Relaxed surfaces of RuIr5 (Cmmm)

Miller indices refer to the conventional cell with roughly a = 3.9 Å, b = 11.6 Å, c = 3.9 Å. A slab's termination, or an adsorbate's site, needn't be the most stable one. Unless it was free, the lattice is the bulk crystal's, which may come from another functional.

A (131) slab (20 Ir and 4 Ru atoms), relaxed in RPBE:
24
Lattice="5.4778 0 0 1.37 7.1187 0 0 0 21.1586" pbc="T T F"
Ir 2.75 1.593 7.276
Ir 5.465 1.584 7.276
Ir 4.116 3.946 7.281
Ru 1.364 3.962 7.293
Ir 2.74 6.335 7.286
Ir 5.478 6.318 7.271
Ir 2.734 4.726 9.449
Ir 2.736 0.016 9.496
Ir 5.477 0.024 9.489
Ir 1.368 2.37 9.463
Ru 4.105 2.378 9.452
Ir 5.478 4.744 9.466
Ru 1.371 0.795 11.707
Ir 4.108 0.803 11.696
Ir 5.477 3.149 11.67
Ir 2.74 3.157 11.663
Ir 1.368 5.548 11.692
Ir 4.112 5.565 11.71
Ir 2.727 1.58 13.883
Ir 5.489 1.589 13.883
Ir 1.368 3.973 13.887
Ir 4.106 3.957 13.872
Ir 2.73 6.346 13.877
Ru 5.482 6.329 13.866

A (131) slab with H2O added as an adsorbate (2 H, 20 Ir, 1 O and 4 Ru atoms), relaxed in RPBE with the first 12 atoms held:
27
Lattice="5.4778 0 0 1.37 7.1187 0 0 0 21.1586" pbc="T T F"
Ir 2.75 1.593 6.026
Ir 5.465 1.584 6.026
Ir 4.116 3.946 6.031
Ru 1.364 3.962 6.043
Ir 2.74 6.335 6.036
Ir 5.478 6.318 6.021
Ir 2.736 0.016 8.246
Ir 5.477 0.024 8.239
Ir 1.368 2.37 8.213
Ru 4.105 2.378 8.202
Ir 2.734 4.726 8.199
Ir 5.478 4.744 8.216
Ir 5.474 3.149 10.415
Ir 2.741 3.156 10.405
Ru 1.368 0.789 10.452
Ir 4.107 0.794 10.458
Ir 1.363 5.547 10.455
Ir 4.112 5.566 10.466
Ir 2.717 1.586 12.625
Ir 5.492 1.593 12.626
Ir 1.368 3.95 12.633
Ir 4.102 3.938 12.614
Ir 2.733 6.345 12.618
Ru 5.468 6.323 12.663
O 5.552 6.29 15.06
H 5.904 5.384 15.161
H 6.333 6.864 15.181

A (131) slab with H2O added as an adsorbate (2 H, 20 Ir, 1 O and 4 Ru atoms), relaxed in RPBE with the first 12 atoms held:
27
Lattice="5.4778 0 0 1.37 7.1187 0 0 0 21.1586" pbc="T T F"
Ir 2.75 1.593 6.026
Ir 5.465 1.584 6.026
Ir 4.116 3.946 6.031
Ru 1.364 3.962 6.043
Ir 2.74 6.335 6.036
Ir 5.478 6.318 6.021
Ir 2.736 0.016 8.246
Ir 5.477 0.024 8.239
Ir 1.368 2.37 8.213
Ru 4.105 2.378 8.202
Ir 2.734 4.726 8.199
Ir 5.478 4.744 8.216
Ru 1.368 0.796 10.441
Ir 4.105 0.801 10.444
Ir 2.743 3.161 10.423
Ir 5.469 3.15 10.427
Ir 1.366 5.544 10.441
Ir 4.108 5.558 10.47
Ir 2.722 1.565 12.626
Ir 5.49 1.577 12.626
Ir 1.365 3.974 12.628
Ir 4.111 3.958 12.649
Ru 5.492 6.336 12.61
Ir 2.722 6.354 12.62
O 4.029 3.912 15.215
H 3.894 2.948 15.282
H 3.126 4.279 15.273

A (131) slab with NH3 added as an adsorbate (3 H, 20 Ir, 1 N and 4 Ru atoms), relaxed in RPBE with the first 12 atoms held:
28
Lattice="5.4778 0 0 1.37 7.1187 0 0 0 21.1586" pbc="T T F"
Ir 2.75 1.593 6.026
Ir 5.465 1.584 6.026
Ir 4.116 3.946 6.031
Ru 1.364 3.962 6.043
Ir 2.74 6.335 6.036
Ir 5.478 6.318 6.021
Ir 2.736 0.016 8.246
Ir 5.477 0.024 8.239
Ir 1.368 2.37 8.213
Ru 4.105 2.378 8.202
Ir 2.734 4.726 8.199
Ir 5.478 4.744 8.216
Ru 1.368 0.787 10.448
Ir 2.741 3.161 10.408
Ir 5.473 3.153 10.418
Ir 4.107 0.793 10.458
Ir 1.363 5.551 10.455
Ir 4.112 5.57 10.47
Ir 2.715 1.592 12.623
Ir 5.496 1.599 12.623
Ir 4.103 3.939 12.616
Ir 1.37 3.951 12.632
Ir 2.73 6.35 12.619
Ru 5.472 6.328 12.691
N 5.478 6.33 14.917
H 4.294 0.154 15.263
H 6.202 5.693 15.253
H 4.568 6.017 15.258

A (131) slab with NH3 added as an adsorbate (3 H, 20 Ir, 1 N and 4 Ru atoms), relaxed in RPBE with the first 12 atoms held:
28
Lattice="5.4778 0 0 1.37 7.1187 0 0 0 21.1586" pbc="T T F"
Ir 2.75 1.593 6.026
Ir 5.465 1.584 6.026
Ir 4.116 3.946 6.031
Ru 1.364 3.962 6.043
Ir 2.74 6.335 6.036
Ir 5.478 6.318 6.021
Ir 2.736 0.016 8.246
Ir 5.477 0.024 8.239
Ir 1.368 2.37 8.213
Ru 4.105 2.378 8.202
Ir 2.734 4.726 8.199
Ir 5.478 4.744 8.216
Ru 1.365 0.796 10.449
Ir 4.111 0.802 10.433
Ir 2.731 3.16 10.432
Ir 5.48 3.151 10.436
Ir 1.364 5.534 10.459
Ir 4.107 5.557 10.454
Ir 2.735 1.555 12.623
Ir 5.478 1.566 12.628
Ir 4.107 3.962 12.611
Ru 5.462 6.345 12.604
Ir 2.745 6.354 12.62
Ir 1.367 3.967 12.714
N 1.371 3.952 14.908
H 1.979 3.197 15.233
H 5.897 3.794 15.246
H 1.718 4.848 15.258
